Relaxed crystal structures

LiSr2ReN4 (P21/m), relaxed in r2SCAN:
{"group": "P2_1/m", "cell": {"a": 6.166, "b": 5.852, "c": 6.888, "beta": 106.5}, "sites": [["Li", "2e", 0.1905, 0.25, 0.3104], ["Sr", "2e", 0.7177, 0.25, 0.4312], ["Sr", "2e", 0.7613, 0.25, 0.9433], ["Re", "2e", 0.2168, 0.25, 0.7979], ["N", "2e", 0.3815, 0.25, 0.0625], ["N", "2e", 0.3996, 0.25, 0.6284], ["N", "4f", 0.0302, 0.0053, 0.7482]]}

SrCaSi2N4 (C2), relaxed in r2SCAN:
{"group": "C2", "cell": {"a": 8.873, "b": 5.319, "c": 8.895, "beta": 106.47}, "sites": [["Si", "4c", 0.0613, -0.0058, 0.1921], ["Si", "4c", 0.5636, 0, 0.6827], ["Sr", "4c", 0.3138, 0.0002, 0.9267], ["Ca", "4c", 0.8103, -0.004, 0.4503], ["N", "2a", 0, 0.1169, 0], ["N", "2b", 0, 0.6457, 0.5], ["N", "4c", 0.2494, 0.8631, 0.2699], ["N", "4c", 0.0669, 0.2511, 0.3187], ["N", "4c", 0.933, 0.7422, 0.1846]]}

SrCaSi2N4 (P2221), relaxed in r2SCAN:
{"group": "P222_1", "cell": {"a": 5.318, "b": 7.101, "c": 5.33}, "sites": [["Si", "2c", 0, 0.1285, 0.25], ["Si", "2d", 0.5, 0.3786, 0.25], ["Ca", "2c", 0, 0.6136, 0.25], ["Sr", "2d", 0.5, 0.8687, 0.25], ["N", "2a", 0.1274, 0, 0], ["N", "2b", 0.3596, 0.5, 0], ["N", "4e", 0.2446, 0.2599, 0.3844]]}

SrCaSi2N4 (Pc), relaxed in r2SCAN:
{"group": "Pc", "cell": {"a": 5.2, "b": 7.458, "c": 5.214, "beta": 93}, "sites": [["Si", "2a", 0, 0.8743, 0], ["Si", "2a", 0.492, 0.3758, 0.482], ["Sr", "2a", 0.4959, 0.8677, 0.4776], ["Ca", "2a", 0.0166, 0.3816, 0.0237], ["N", "2a", 0.9433, 0.0743, 0.8214], ["N", "2a", 0.8126, 0.6803, 0.9254], ["N", "2a", 0.4054, 0.5558, 0.2856], ["N", "2a", 0.3119, 0.1828, 0.4229]]}
